Relaxed point defects in NaScSi2O6 (C2/c)

Each is one defect in a periodic cell, named by the atoms that it adds and removes. Nearby atoms may have rearranged, and its site needn't be the most stable one. Unless it was free, the lattice is the bulk crystal's, which may come from another functional.

B in place of one Si atom (BNa8O48Sc8Si15, charge +1), loosely relaxed in r2SCAN:
80
Lattice="-9.8629 0 0.0162 -1.5947 9.0437 5.1143 1.5947 9.0437 -5.1143" pbc="T T T"
O -4.976 9.181 -5.012
O -7.282 9.724 -4.479
B -5.977 9.62 -4.186
Sc 1.185 8.126 -3.862
Na -3.797 7.336 -3.818
Si -1.694 9.837 -3.827
O -0.279 6.794 -3.536
O -0.137 9.809 -3.347
O -5.587 10.049 -2.88
O -2.601 9.092 -2.682
O -0.717 4.485 -2.442
O -0.722 13.521 -2.445
O -5.386 8.693 -2.298
O -3.207 3.821 -1.792
O -8.074 8.393 -1.824
O -3.202 12.874 -1.808
O -3.038 6.793 -1.571
O -8.033 11.376 -1.584
Si -7.419 3.736 -1.258
Si -1.651 3.745 -1.306
Sc -4.515 5.491 -1.323
Na -9.444 6.324 -1.29
Si -2.462 8.256 -1.268
Sc 0.392 10.02 -1.303
Si -1.651 12.801 -1.287
Na 0.396 15.408 -1.281
Si -6.598 8.221 -1.195
Na -4.358 10.877 -1.216
Si -7.435 12.814 -1.25
Sc -4.558 14.543 -1.247
O -1.095 2.279 -0.999
O -1.112 11.33 -0.985
O -6.013 15.905 -0.951
O -6.049 6.753 -0.889
O -0.909 8.324 -0.785
O -5.877 12.858 -0.765
O -5.888 3.774 -0.681
O -8.364 4.414 -0.083
O -3.4 8.989 -0.126
O -8.361 13.544 -0.101
O -1.491 4.577 0.118
O -1.515 13.651 0.119
O -6.436 9.128 0.161
O -3.946 5.299 0.744
O -8.923 9.796 0.744
O -4.002 14.312 0.758
O -8.72 6.79 0.946
O -3.943 2.236 1.009
O -3.847 11.305 0.983
O -8.78 15.851 0.988
Sc -10.227 8.124 1.248
Na -10.238 2.718 1.268
Sc -5.151 3.782 1.261
Si -8.211 5.318 1.294
Si -2.386 5.336 1.262
Na -5.307 7.295 1.299
Si -3.272 9.842 1.283
Si -7.392 9.884 1.279
Na -10.243 11.797 1.265
Sc -5.326 12.643 1.272
Si -8.213 14.392 1.306
Si -2.455 14.382 1.262
O -1.829 6.787 1.575
O -6.824 11.343 1.587
O -6.669 5.174 1.818
O -1.719 9.777 1.753
O -6.663 14.323 1.805
O -4.211 9.114 2.424
O -9.16 4.63 2.451
O -9.132 13.672 2.474
O -7.257 9.046 2.699
O -9.746 8.321 3.274
O -4.669 6.814 3.521
O -9.587 11.333 3.501
Si -8.215 8.292 3.798
Si -4.089 8.272 3.842
Sc -1.222 9.995 3.751
Na -6.123 10.868 3.834
O -2.544 8.335 4.345
O -5.032 9.016 4.976

B in place of one Si atom (BNa8O48Sc8Si15, charge +3), loosely relaxed in r2SCAN:
80
Lattice="-9.8629 0 0.0162 -1.5947 9.0437 5.1143 1.5947 9.0437 -5.1143" pbc="T T T"
O -7.252 9.995 -4.376
Na -3.722 7.256 -3.954
B -6.024 10.225 -3.863
Sc -8.654 8.092 -3.825
Si -1.671 9.824 -3.813
O -5.254 11.265 -3.687
O -0.25 6.753 -3.559
O -5.591 8.9 -3.327
O -0.121 9.731 -3.315
O -2.646 9.167 -2.654
O -0.643 13.459 -2.511
O -5.566 9.163 -1.96
O -3.193 3.794 -1.853
O -3.138 12.84 -1.867
O -8.093 8.286 -1.775
O -3.062 6.814 -1.635
O -7.953 11.279 -1.567
Si -1.645 3.709 -1.367
Si -1.597 12.776 -1.353
Si -7.431 3.894 -1.267
Sc -4.494 5.425 -1.341
Na 0.189 6.291 -1.335
Si -2.499 8.265 -1.282
Sc -9.451 9.968 -1.272
Na -4.322 10.937 -1.326
Si -7.37 12.748 -1.293
Sc -4.437 14.46 -1.283
Na 0.244 15.351 -1.289
Si -6.646 8.148 -1.082
O -1.119 2.233 -1.033
O -1.051 11.312 -1.003
O -6 15.795 -1.019
O -6.005 6.718 -0.935
O -5.886 3.841 -0.775
O -0.939 8.304 -0.788
O -5.822 12.823 -0.804
O -8.306 4.81 -0.17
O -8.322 13.511 -0.185
O -3.409 8.945 -0.081
O -1.458 4.574 0.034
O -1.468 13.651 0.045
O -6.486 8.971 0.299
O -3.95 5.193 0.695
O -3.966 14.279 0.728
O -8.965 9.755 0.772
O -3.802 2.246 0.945
O -3.868 11.297 0.942
O -8.794 15.807 0.9
Sc -5.28 3.585 1.208
Si -2.408 5.258 1.191
Sc -0.577 8.213 1.241
Sc -5.341 12.644 1.236
Si -2.414 14.334 1.208
Si -8.188 14.358 1.226
Na -0.545 2.751 1.299
Na -5.07 7.202 1.253
Si -3.327 9.848 1.308
Si -7.428 9.861 1.307
Na -0.414 11.824 1.268
Si -8.111 5.326 1.37
O -1.853 6.729 1.51
O -8.56 6.927 1.551
O -6.833 11.312 1.565
O -6.65 14.31 1.747
O -6.57 5.209 1.813
O -1.766 9.798 1.8
O -9.095 4.494 2.367
O -9.143 13.667 2.377
O -4.241 9.133 2.469
O -2.279 13.457 2.607
O -7.319 9.019 2.725
Si -8.276 7.742 3.067
O -9.785 8.297 3.283
O -4.579 6.797 3.539
O -9.7 11.495 3.615
Sc -11.036 10.004 3.837
Na -6.075 10.817 3.785
Si -4.078 8.28 3.88
O -2.525 8.379 4.386
O -5.054 8.945 5.028

B in place of one Si atom (BNa8O48Sc8Si15, atomic moments summing to 0.8 μB), loosely relaxed in r2SCAN:
80
Lattice="-9.8629 0 0.0162 -1.5947 9.0437 5.1143 1.5947 9.0437 -5.1143" pbc="T T T"
O -4.918 9.108 -4.879
O -7.228 9.724 -4.336
B -5.859 9.718 -3.874
Na -3.847 7.298 -3.765
Sc -8.612 8.128 -3.824
Si -1.679 9.812 -3.818
O -5.236 11.053 -3.754
O -0.25 6.774 -3.546
O -0.129 9.779 -3.326
O -2.595 9.06 -2.676
O -5.685 9.08 -2.514
O -0.723 4.493 -2.404
O -0.746 13.521 -2.398
O -3.192 3.782 -1.787
O -8.125 8.332 -1.79
O -3.228 12.82 -1.796
O -3.022 6.764 -1.555
O -7.981 11.315 -1.566
Si -7.419 3.723 -1.25
Si -1.646 3.729 -1.272
Sc -4.525 5.461 -1.277
Na -9.411 6.336 -1.287
Si -2.454 8.228 -1.255
Si -6.556 8.318 -1.347
Sc 0.401 9.971 -1.283
Na -4.528 10.761 -1.308
Si -1.679 12.758 -1.275
Na 0.384 15.362 -1.262
Si -7.426 12.773 -1.232
Sc -4.536 14.531 -1.245
O -1.048 2.277 -0.969
O -5.95 6.861 -1.033
O -1.097 11.298 -0.984
O -5.992 15.898 -0.928
O -5.869 12.844 -0.76
O -5.876 3.803 -0.725
O -0.912 8.306 -0.748
O -8.362 4.417 -0.083
O -3.395 8.974 -0.123
O -8.363 13.486 -0.085
O -6.438 9.115 0.118
O -1.542 13.587 0.148
O -1.527 4.547 0.161
O -4.008 5.227 0.774
O -8.92 9.761 0.768
O -3.998 14.301 0.772
O -3.902 2.22 1.007
O -8.774 6.757 0.983
O -3.836 11.281 0.97
O -8.769 15.802 0.985
Na -10.186 2.685 1.285
Sc -5.311 3.599 1.281
Si -8.233 5.297 1.315
Si -2.458 5.302 1.289
Na -5.336 7.257 1.258
Sc -10.256 8.103 1.305
Si -7.376 9.84 1.273
Si -3.258 9.824 1.293
Na -0.411 11.748 1.281
Sc -5.31 12.619 1.281
Si -8.209 14.348 1.32
Si -2.451 14.369 1.284
O -1.88 6.762 1.582
O -6.8 11.301 1.579
O -6.689 5.187 1.831
O -1.719 9.755 1.812
O -6.661 14.265 1.816
O -4.207 9.09 2.426
O -9.171 4.58 2.466
O -9.155 13.647 2.474
O -7.253 9.036 2.726
O -9.719 8.32 3.333
O -4.641 6.795 3.533
O -9.559 11.313 3.512
Si -4.063 8.256 3.848
Na -6.107 10.856 3.831
Si -8.19 8.311 3.884
Sc -11.018 9.975 3.89
O -2.521 8.329 4.361
O -5.008 9.004 4.976

B in place of one Si atom (BNa8O48Sc8Si15, charge +2, atomic moments summing to 0.9 μB), loosely relaxed in r2SCAN:
80
Lattice="-9.8629 0 0.0162 -1.5947 9.0437 5.1143 1.5947 9.0437 -5.1143" pbc="T T T"
O -7.257 9.975 -4.35
Na -3.692 7.231 -3.956
B -6.03 10.246 -3.864
Sc 1.2 8.071 -3.847
Si -1.674 9.826 -3.819
O -5.255 11.279 -3.684
O -0.259 6.751 -3.555
O -5.576 8.908 -3.341
O -0.126 9.736 -3.315
O -2.648 9.159 -2.661
O -0.649 13.45 -2.509
O -5.576 9.154 -1.978
O -3.189 3.796 -1.85
O -3.14 12.839 -1.866
O -8.1 8.284 -1.773
O -3.067 6.813 -1.635
O -7.951 11.279 -1.576
Si -1.641 3.701 -1.36
Si -7.431 3.88 -1.278
Sc -4.495 5.426 -1.344
Na 0.191 6.291 -1.34
Si -2.501 8.261 -1.284
Sc -9.454 9.993 -1.277
Na -4.33 10.948 -1.321
Si -7.376 12.744 -1.287
Si -1.6 12.764 -1.345
Sc -4.43 14.468 -1.284
Na 0.243 15.351 -1.271
Si -6.66 8.13 -1.079
O -1.127 2.231 -1.008
O -1.066 11.303 -0.988
O -6.002 15.797 -1.02
O -6.015 6.707 -0.926
O -5.884 3.836 -0.777
O -0.941 8.305 -0.786
O -5.824 12.824 -0.804
O -8.301 4.804 -0.172
O -8.317 13.517 -0.179
O -3.415 8.946 -0.085
O -1.46 4.581 0.036
O -1.471 13.649 0.047
O -6.483 8.978 0.285
O -3.947 5.201 0.699
O -3.965 14.273 0.726
O -8.961 9.751 0.769
O -3.815 2.241 0.937
O -3.87 11.301 0.938
O -8.789 15.829 0.902
Sc -5.27 3.585 1.204
Si -2.405 5.261 1.199
Sc -0.582 8.217 1.245
Sc -5.345 12.638 1.236
Si -2.415 14.332 1.214
Si -8.191 14.381 1.227
Na -0.548 2.749 1.3
Na -5.07 7.206 1.255
Si -7.424 9.865 1.303
Si -3.326 9.855 1.302
Na -0.404 11.83 1.274
Si -8.109 5.319 1.367
O -1.845 6.728 1.523
O -8.559 6.922 1.548
O -6.834 11.312 1.569
O -6.649 14.321 1.747
O -6.569 5.209 1.812
O -1.765 9.802 1.797
O -9.094 4.493 2.369
O -9.134 13.677 2.38
O -4.237 9.134 2.466
O -2.28 13.453 2.61
O -7.31 9.01 2.714
Si -8.275 7.74 3.062
O -9.779 8.303 3.283
O -4.577 6.795 3.527
O -9.694 11.486 3.61
Sc -11.038 10.032 3.837
Na -6.062 10.818 3.778
Si -4.072 8.274 3.875
O -2.523 8.379 4.381
O -5.052 8.939 5.025

B in place of one Si atom (BNa16O96Sc16Si31, charge -1), relaxed in r2SCAN:
160
Lattice="11.4576 0 -5.1305 8.2682 -9.0437 5.0981 -8.2682 -9.0437 -5.0981" pbc="T T T"
O 4.243 -8.331 -9.479
Sc 2.891 -9.929 -8.967
O 1.485 -8.299 -8.442
O -0.997 -8.993 -7.808
O 5.809 -9.065 -7.695
O 8.274 -14.297 -6.909
O 3.347 -9.742 -6.928
O 8.229 -5.271 -6.917
O 8.426 -11.305 -6.686
O 3.468 -6.744 -6.677
Si 4.931 -9.761 -6.515
Na 6.817 -7.305 -6.453
Sc 6.933 -12.623 -6.388
Na 2.044 -11.737 -6.422
Si -0.871 -9.823 -6.384
Si 8.998 -9.842 -6.396
Sc 2.009 -8.099 -6.409
Si 4.041 -5.289 -6.367
Sc 6.942 -3.582 -6.401
O 5.503 -11.224 -6.15
O 0.516 -6.772 -6.081
O 5.588 -14.282 -5.864
O 0.676 -9.763 -5.876
O 5.586 -5.217 -5.865
O -1.799 -9.07 -5.254
O 8.058 -9.101 -5.258
O 3.106 -13.62 -5.229
O 3.105 -4.567 -5.218
O 5.046 -8.937 -5.057
O 9.951 -13.514 -4.983
O 9.933 -4.477 -5.005
O -4.917 -8.906 -4.944
O 7.465 -12.842 -4.354
O 2.553 -8.314 -4.373
O 12.404 -8.317 -4.377
O 7.475 -3.776 -4.363
O 7.609 -15.837 -4.151
O 2.698 -11.301 -4.154
O 12.545 -11.309 -4.164
O 7.601 -6.794 -4.155
O 12.561 -2.297 -4.166
O -2.273 -6.799 -4.111
Na 11.244 -15.406 -3.878
Na 6.104 -10.826 -3.858
B -5.8 -8.242 -3.886
Si 4.105 -8.247 -3.888
Si 9.027 -3.704 -3.861
Si 8.207 -17.289 -3.843
Sc 6.126 -14.508 -3.827
Si -0.855 -12.762 -3.828
Si 3.251 -12.762 -3.819
Si 9.012 -12.781 -3.845
Si 13.102 -12.771 -3.835
Sc 1.213 -9.969 -3.849
Sc 11.062 -9.977 -3.847
Si -1.68 -8.254 -3.823
Si 8.182 -8.25 -3.846
Na 1.206 -6.323 -3.839
Na 11.055 -6.325 -3.85
Sc 6.14 -5.439 -3.833
Si 13.114 -3.753 -3.832
Si 3.247 -3.715 -3.807
Na 6.135 -1.801 -3.839
Na -4.037 -10.688 -3.709
O -5.288 -6.922 -3.611
O 9.636 -2.259 -3.569
O 4.641 -15.838 -3.538
O -0.257 -11.31 -3.526
O 9.591 -11.321 -3.534
O 4.663 -6.787 -3.539
O 4.795 -12.839 -3.314
O -0.129 -8.315 -3.315
O 9.726 -8.316 -3.328
O 4.79 -3.781 -3.295
O 2.3 -13.459 -2.669
O 12.158 -13.48 -2.681
O -2.59 -9.013 -2.682
O 7.247 -8.986 -2.701
O 12.167 -4.469 -2.687
O 2.307 -4.45 -2.664
O 4.238 -9.104 -2.468
O 14.083 -9.099 -2.455
O -0.711 -13.611 -2.414
O 9.137 -13.612 -2.422
O -0.736 -4.591 -2.421
O 9.149 -4.552 -2.439
O 6.657 -14.296 -1.8
O 1.751 -9.753 -1.814
O 11.601 -9.76 -1.816
O 6.664 -5.223 -1.803
O 1.874 -15.781 -1.648
O 6.803 -11.288 -1.591
O 16.688 -11.285 -1.608
O 1.892 -6.771 -1.591
O 11.739 -6.77 -1.592
O 6.816 -2.238 -1.589
Si -1.636 -14.361 -1.269
Si 8.201 -14.361 -1.289
Si 2.438 -14.341 -1.272
Sc 5.329 -12.638 -1.259
Na 0.416 -11.757 -1.283
Na 10.257 -11.758 -1.282
Si 3.298 -9.819 -1.313
Si 7.382 -9.832 -1.283
Si 13.146 -9.827 -1.304
Si 17.27 -9.826 -1.294
Sc 0.404 -8.102 -1.284
Sc 10.253 -8.103 -1.286
Na 5.337 -7.234 -1.289
Na 15.199 -7.239 -1.298
Si -1.681 -5.329 -1.288
Si 2.456 -5.312 -1.26
Si 8.209 -5.286 -1.299
Si 12.311 -5.313 -1.271
Na 0.394 -2.729 -1.273
Na 5.248 -16.293 -1.246
Sc 5.311 -3.533 -1.246
Si 3.256 -0.727 -1.22
O -1.048 -15.812 -0.961
O 3.861 -11.277 -0.982
O 13.727 -11.283 -0.995
O -1.083 -6.779 -0.966
O 8.785 -6.749 -0.997
O 3.85 -2.197 -0.931
O 3.979 -14.279 -0.762
O 8.926 -9.765 -0.772
O 3.999 -5.236 -0.752
O -0.916 -9.769 -0.749
O 16.326 -9.089 -0.161
O 1.496 -13.629 -0.114
O 6.451 -9.093 -0.139
O 1.508 -4.609 -0.109
O 8.333 -13.518 0.127
O 3.431 -8.971 0.105
O 13.277 -8.987 0.116
O 8.35 -4.455 0.125
O 10.793 -8.324 0.737
O 5.838 -12.857 0.759
O 5.872 -3.799 0.763
O 10.936 -11.31 0.958
O 6.025 -6.795 0.964
Sc 4.406 -14.625 1.289
Si 7.379 -12.79 1.263
Na 4.539 -10.851 1.272
Sc 9.449 -9.982 1.282
Si 2.492 -8.252 1.259
Si 6.601 -8.253 1.283
Si 12.333 -8.258 1.263
Na 9.447 -6.319 1.26
Sc 4.553 -5.454 1.281
O 7.97 -11.332 1.571
O 3.068 -6.797 1.581
O 3.184 -12.858 1.805
O 8.14 -8.324 1.792
O 3.198 -3.828 1.811
O 5.655 -8.986 2.418
O 12.466 -9.086 2.684
O 9.996 -9.773 3.293
Sc 8.733 -8.106 3.869
O 7.355 -9.754 4.34
